Relaxed structures from a DFT study of P on Ge's site in GeO2 (P3121)

They can include metastable forms and reference structures, such as a clean host or a free molecule. Learned potentials proposed many of the starting structures, and made any amorphous part.

A periodic cell (Ge41O84P, charge +1), relaxed in HSE06:
126
Lattice="-2.533 4.3873 -11.3955 12.6649 -4.3873 0 -10.1319 -8.7745 0" pbc="T T T"
Ge 3.882 -2.009 -11.368
Ge 1.343 2.397 -11.361
O 0.768 -4.826 -10.863
O -1.738 -0.469 -10.898
O -4.267 -4.901 -10.82
O -9.39 -4.833 -10.847
O 8.417 -0.735 -10.841
O -6.8 -0.462 -10.837
O 3.272 -0.475 -10.837
O -3.727 1.3 -10.244
O -3.711 -7.602 -10.146
O -6.295 -3.106 -10.052
O -1.263 -3.089 -10.058
O 1.287 -7.444 -10.037
O 3.822 -3.107 -10.02
O 1.278 1.308 -10.006
Ge -5.276 -4.395 -9.493
Ge -0.232 -4.379 -9.506
Ge 4.851 -4.404 -9.489
Ge -10.354 -4.344 -9.479
Ge 7.403 -0.075 -9.493
Ge -2.716 -0.018 -9.548
Ge 2.296 0.002 -9.473
O -1.25 -5.685 -8.973
O 3.842 -5.712 -8.956
O -3.807 -1.234 -8.989
O -1.256 3.128 -8.963
O -6.302 -5.686 -8.947
O 6.384 -1.352 -8.945
O 1.264 -1.286 -8.929
O -1.665 -8.344 -8.23
O -4.285 -3.883 -8.154
O -1.81 0.534 -8.189
O -9.36 -3.918 -8.118
O 0.745 -3.918 -8.14
O 5.828 -3.946 -8.119
O 3.309 0.46 -8.133
Ge -6.221 -6.777 -7.591
Ge -1.126 -6.789 -7.632
Ge 3.927 -6.774 -7.576
Ge 1.366 -2.393 -7.585
Ge 6.423 -2.418 -7.554
Ge -3.696 -2.339 -7.626
Ge -1.159 2.043 -7.606
O -4.577 -7.007 -7.071
O 0.502 -7.016 -7.077
O -2.052 -2.554 -7.103
O 0.465 1.762 -7.06
O -7.113 -2.647 -7.018
O 3 -2.638 -7.045
O 8.069 -2.639 -7.044
O -2.038 -6.21 -6.268
O -4.58 -1.714 -6.265
O -7.12 -6.165 -6.232
O 3.018 -6.127 -6.238
O 0.48 -1.785 -6.212
O 5.514 -1.76 -6.228
O 10.601 -1.755 -6.242
Ge -8.76 -6.387 -5.705
Ge -3.672 -6.406 -5.707
Ge 1.384 -6.387 -5.709
Ge 6.467 -6.377 -5.689
Ge -1.168 -1.994 -5.709
Ge 3.88 -2.016 -5.677
Ge 8.974 -2.012 -5.689
O -1.784 -9.256 -5.16
O 3.305 -9.231 -5.178
O -4.242 -4.858 -5.151
O 0.759 -4.856 -5.164
O 5.842 -4.845 -5.153
O -1.749 -0.454 -5.151
O 3.244 -0.498 -5.122
O -3.787 -7.491 -4.35
O 1.29 -7.475 -4.352
O -1.291 -3.104 -4.364
O -8.865 -7.464 -4.337
O -6.216 -3.054 -4.309
O 3.8 -3.107 -4.319
O 8.896 -3.098 -4.327
Ge -2.769 -8.787 -3.8
Ge 2.32 -8.768 -3.818
Ge -5.219 -4.381 -3.792
Ge -0.265 -4.405 -3.837
Ge 4.841 -4.4 -3.799
Ge 9.948 -4.368 -3.786
Ge 2.284 0.024 -3.769
O 1.299 -10.068 -3.276
O -1.276 -5.699 -3.277
O 3.832 -5.71 -3.268
O 6.333 -1.304 -3.26
O 8.965 -5.687 -3.211
O -6.269 -5.648 -3.243
O 1.206 -1.213 -3.156
O 3.313 -8.327 -2.455
O -6.832 -8.281 -2.437
O -1.778 -8.323 -2.441
O -4.207 -3.921 -2.427
O 0.678 -3.902 -2.448
O 5.814 -3.931 -2.431
O 10.93 -3.913 -2.424
Ge 1.413 -11.141 -1.913
Ge -6.206 -6.752 -1.895
Ge -1.163 -6.787 -1.916
Ge 3.928 -6.796 -1.91
Ge -3.721 -2.366 -1.856
Ge 1.293 -2.39 -1.897
Ge 6.416 -2.39 -1.902
O -4.575 -7.005 -1.355
O 0.48 -7.013 -1.392
O 5.559 -7.028 -1.35
O 8.052 -2.625 -1.361
O 3.036 -11.393 -1.35
O -2.075 -2.573 -1.154
O 2.864 -2.629 -1.243
O 0.494 -10.543 -0.559
O 3.023 -6.167 -0.558
O -2.04 -6.145 -0.551
O 5.485 -1.766 -0.568
O -7.102 -6.118 -0.54
O 8.06 -6.136 -0.507
O 0.216 -1.84 -0.547
Ge -1.139 -10.797 -0.03
Ge 3.93 -10.742 0
Ge -3.673 -6.389 0
Ge 1.389 -6.413 -0.036
P -1.197 -2.068 0.001

A periodic cell (Ge41O84P, charge +1), relaxed in DD-r2SCAN (33.9% exact exchange):
126
Lattice="-2.4979 4.3265 -11.2657 12.4895 -4.3265 0 -9.9916 -8.653 0" pbc="T T T"
P -3.677 2.297 -11.264
Ge 3.832 -1.964 -11.236
Ge 1.329 2.38 -11.231
O -1.723 -0.445 -10.783
O -4.222 -4.815 -10.708
O -9.273 -4.747 -10.729
O 0.744 -4.74 -10.747
O 8.287 -0.708 -10.727
O -6.715 -0.435 -10.72
O 3.213 -0.45 -10.718
O -3.688 1.295 -10.115
O -3.67 -7.477 -10.021
O 1.254 -7.322 -9.915
O -6.218 -3.043 -9.93
O -1.26 -3.029 -9.938
O 3.754 -3.048 -9.898
O 1.245 1.309 -9.883
Ge -10.231 -4.281 -9.369
Ge -5.221 -4.333 -9.385
Ge -0.249 -4.317 -9.398
Ge 4.763 -4.343 -9.382
Ge 7.281 -0.077 -9.385
Ge -2.694 -0.018 -9.44
Ge 2.242 0.004 -9.363
O -6.226 -5.624 -8.854
O -1.247 -5.622 -8.879
O 3.775 -5.649 -8.863
O -3.764 -1.234 -8.892
O -1.253 3.071 -8.869
O 6.282 -1.352 -8.849
O 1.231 -1.283 -8.832
O -1.656 -8.245 -8.126
O -4.237 -3.846 -8.054
O -1.79 0.509 -8.089
O -9.242 -3.88 -8.017
O 0.722 -3.88 -8.041
O 5.733 -3.91 -8.017
O 3.25 0.438 -8.031
Ge -6.128 -6.697 -7.504
Ge -1.106 -6.708 -7.546
Ge 3.878 -6.693 -7.49
Ge 1.351 -2.374 -7.498
Ge 6.337 -2.4 -7.466
Ge -3.638 -2.321 -7.538
Ge -1.136 2.002 -7.52
O -4.496 -6.911 -6.999
O 0.513 -6.919 -7.005
O 2.973 -2.602 -6.97
O 7.973 -2.604 -6.972
O -2.008 -2.522 -7.026
O 0.477 1.739 -6.986
O -6.996 -2.608 -6.947
O 0.478 -10.38 -6.167
O -7.002 -6.076 -6.154
O -1.993 -6.12 -6.189
O 2.993 -6.038 -6.161
O -4.499 -1.689 -6.185
O 0.489 -1.76 -6.132
O 5.452 -1.736 -6.147
Ge -8.631 -6.281 -5.64
Ge -3.615 -6.302 -5.643
Ge 1.37 -6.283 -5.646
Ge 6.382 -6.273 -5.625
Ge -1.147 -1.952 -5.641
Ge 3.829 -1.973 -5.61
Ge 8.855 -1.968 -5.626
O -1.773 -9.11 -5.111
O 3.25 -9.083 -5.126
O -4.195 -4.773 -5.1
O 0.736 -4.77 -5.115
O 5.75 -4.759 -5.101
O 3.188 -0.472 -5.07
O -1.737 -0.43 -5.099
O -3.749 -7.37 -4.295
O 1.259 -7.354 -4.297
O -8.754 -7.34 -4.279
O -6.145 -2.997 -4.254
O -1.286 -3.043 -4.304
O 3.73 -3.049 -4.262
O 8.76 -3.036 -4.272
Ge -2.752 -8.666 -3.758
Ge 2.269 -8.645 -3.775
Ge -0.281 -4.346 -3.794
Ge 4.753 -4.34 -3.756
Ge -5.167 -4.319 -3.749
Ge 9.79 -4.305 -3.743
Ge 2.232 0.025 -3.724
O 1.268 -9.944 -3.248
O 3.767 -5.65 -3.239
O -6.196 -5.586 -3.213
O -1.271 -5.639 -3.249
O 8.822 -5.618 -3.181
O 6.231 -1.303 -3.231
O 1.175 -1.212 -3.129
O -6.749 -8.183 -2.4
O -1.766 -8.225 -2.408
O 3.255 -8.229 -2.419
O -4.164 -3.881 -2.393
O 0.654 -3.865 -2.413
O 5.719 -3.893 -2.396
O 10.768 -3.875 -2.389
Ge 1.4 -10.999 -1.894
Ge -6.115 -6.672 -1.873
Ge -1.141 -6.708 -1.896
Ge 3.881 -6.718 -1.889
Ge 1.277 -2.37 -1.873
Ge 6.332 -2.371 -1.88
Ge -3.668 -2.343 -1.834
O 0.49 -6.918 -1.385
O 7.957 -2.59 -1.355
O 3.012 -11.235 -1.343
O -4.495 -6.906 -1.347
O 5.5 -6.931 -1.341
O 2.84 -2.587 -1.238
O -2.034 -2.538 -1.153
O 5.426 -1.741 -0.552
O 0.504 -10.397 -0.547
O -1.994 -6.057 -0.54
O 2.999 -6.081 -0.546
O -6.986 -6.03 -0.525
O 7.963 -6.046 -0.492
O 0.229 -1.814 -0.53
Ge -1.118 -10.634 -0.03
Ge 3.881 -10.577 0
Ge -3.615 -6.283 0
Ge 1.376 -6.31 -0.037

A periodic cell (Ge41O84P, charge +1), relaxed in r2SCAN:
126
Lattice="-2.4937 4.3191 -11.3492 12.4683 -4.3191 0 -9.9746 -8.6383 0" pbc="T T T"
Ge -6.096 -1.942 -11.347
Ge 3.827 -1.948 -11.321
P -3.662 2.308 -11.347
Ge 1.334 2.385 -11.317
O 0.74 -4.697 -10.852
O -1.711 -0.404 -10.883
O -4.213 -4.76 -10.819
O -9.273 -4.702 -10.845
O 8.271 -0.665 -10.834
O -6.701 -0.391 -10.823
O 3.206 -0.404 -10.822
O -3.707 1.316 -10.167
O -3.714 -7.441 -10.061
O 1.21 -7.294 -9.963
O -6.245 -3.016 -9.977
O -1.293 -3.005 -9.987
O 3.708 -3.021 -9.949
O 1.208 1.331 -9.931
Ge -5.22 -4.325 -9.457
Ge -0.259 -4.312 -9.467
Ge 4.743 -4.333 -9.453
Ge 7.252 -0.073 -9.452
Ge -2.692 -0.019 -9.507
Ge -10.226 -4.276 -9.441
Ge 2.227 0.007 -9.43
O 3.729 -5.657 -8.955
O -1.286 -5.629 -8.964
O -3.792 -1.248 -8.977
O -1.284 3.041 -8.956
O -6.246 -5.637 -8.949
O 6.232 -1.372 -8.943
O 1.19 -1.297 -8.922
O -1.656 -8.271 -8.158
O -9.219 -3.917 -8.063
O -4.226 -3.88 -8.09
O 0.726 -3.916 -8.079
O 5.72 -3.945 -8.052
O 3.246 0.397 -8.065
O -1.782 0.461 -8.116
Ge -6.109 -6.693 -7.562
Ge -1.103 -6.703 -7.599
Ge 3.876 -6.69 -7.55
Ge 1.353 -2.377 -7.554
Ge -3.627 -2.326 -7.59
Ge -1.124 1.987 -7.572
Ge 6.33 -2.405 -7.523
O -4.449 -6.918 -7.077
O 0.543 -6.931 -7.08
O 7.995 -2.616 -7.057
O -1.97 -2.544 -7.096
O 0.515 1.709 -7.056
O -6.95 -2.624 -7.026
O 3.003 -2.617 -7.049
O 0.515 -10.341 -6.186
O -1.953 -6.083 -6.204
O -6.951 -6.039 -6.177
O 3.021 -6.011 -6.185
O -4.458 -1.667 -6.203
O 0.523 -1.738 -6.153
O 5.479 -1.71 -6.17
Ge -8.606 -6.262 -5.679
Ge -3.604 -6.281 -5.683
Ge 1.371 -6.268 -5.688
Ge 6.373 -6.254 -5.666
Ge 3.828 -1.96 -5.654
Ge 8.844 -1.955 -5.674
Ge -1.14 -1.941 -5.68
O -1.77 -9.052 -5.178
O 3.245 -9.029 -5.187
O -4.189 -4.722 -5.16
O 0.739 -4.724 -5.176
O 5.741 -4.71 -5.159
O -1.734 -0.387 -5.162
O 3.188 -0.426 -5.137
O -8.765 -7.304 -4.281
O -3.78 -7.338 -4.303
O 1.218 -7.327 -4.305
O -6.18 -2.976 -4.262
O -1.313 -3.015 -4.305
O 3.685 -3.023 -4.271
O 8.704 -3.011 -4.286
Ge -2.756 -8.651 -3.788
Ge 2.254 -8.633 -3.801
Ge -5.172 -4.311 -3.775
Ge -0.288 -4.34 -3.822
Ge 4.732 -4.33 -3.783
Ge 9.759 -4.296 -3.774
Ge 2.226 0.025 -3.752
O 1.227 -9.946 -3.289
O 3.721 -5.659 -3.288
O -6.224 -5.596 -3.258
O -1.304 -5.65 -3.296
O 6.185 -1.319 -3.28
O 8.763 -5.628 -3.237
O 1.14 -1.229 -3.179
O -1.759 -8.253 -2.404
O 3.252 -8.257 -2.414
O -6.726 -8.216 -2.394
O -4.158 -3.911 -2.386
O 0.657 -3.904 -2.405
O 5.701 -3.923 -2.385
O 10.744 -3.91 -2.385
Ge 1.403 -10.995 -1.906
Ge -6.098 -6.671 -1.885
Ge -1.133 -6.706 -1.909
Ge 3.879 -6.715 -1.905
Ge 1.287 -2.379 -1.891
Ge 6.326 -2.373 -1.893
Ge -3.663 -2.341 -1.848
O 3.042 -11.246 -1.377
O -4.449 -6.913 -1.38
O 0.526 -6.93 -1.419
O 5.527 -6.938 -1.376
O 7.979 -2.61 -1.391
O 2.882 -2.613 -1.281
O -1.999 -2.544 -1.183
O 0.541 -10.375 -0.516
O -4.518 -10.346 -0.528
O 3.031 -6.051 -0.525
O -6.941 -6.004 -0.503
O -1.953 -6.027 -0.519
O 7.98 -6.004 -0.473
O 0.267 -1.795 -0.507
Ge -1.113 -10.607 -0.03
Ge 3.877 -10.556 0
Ge 1.381 -6.292 -0.036
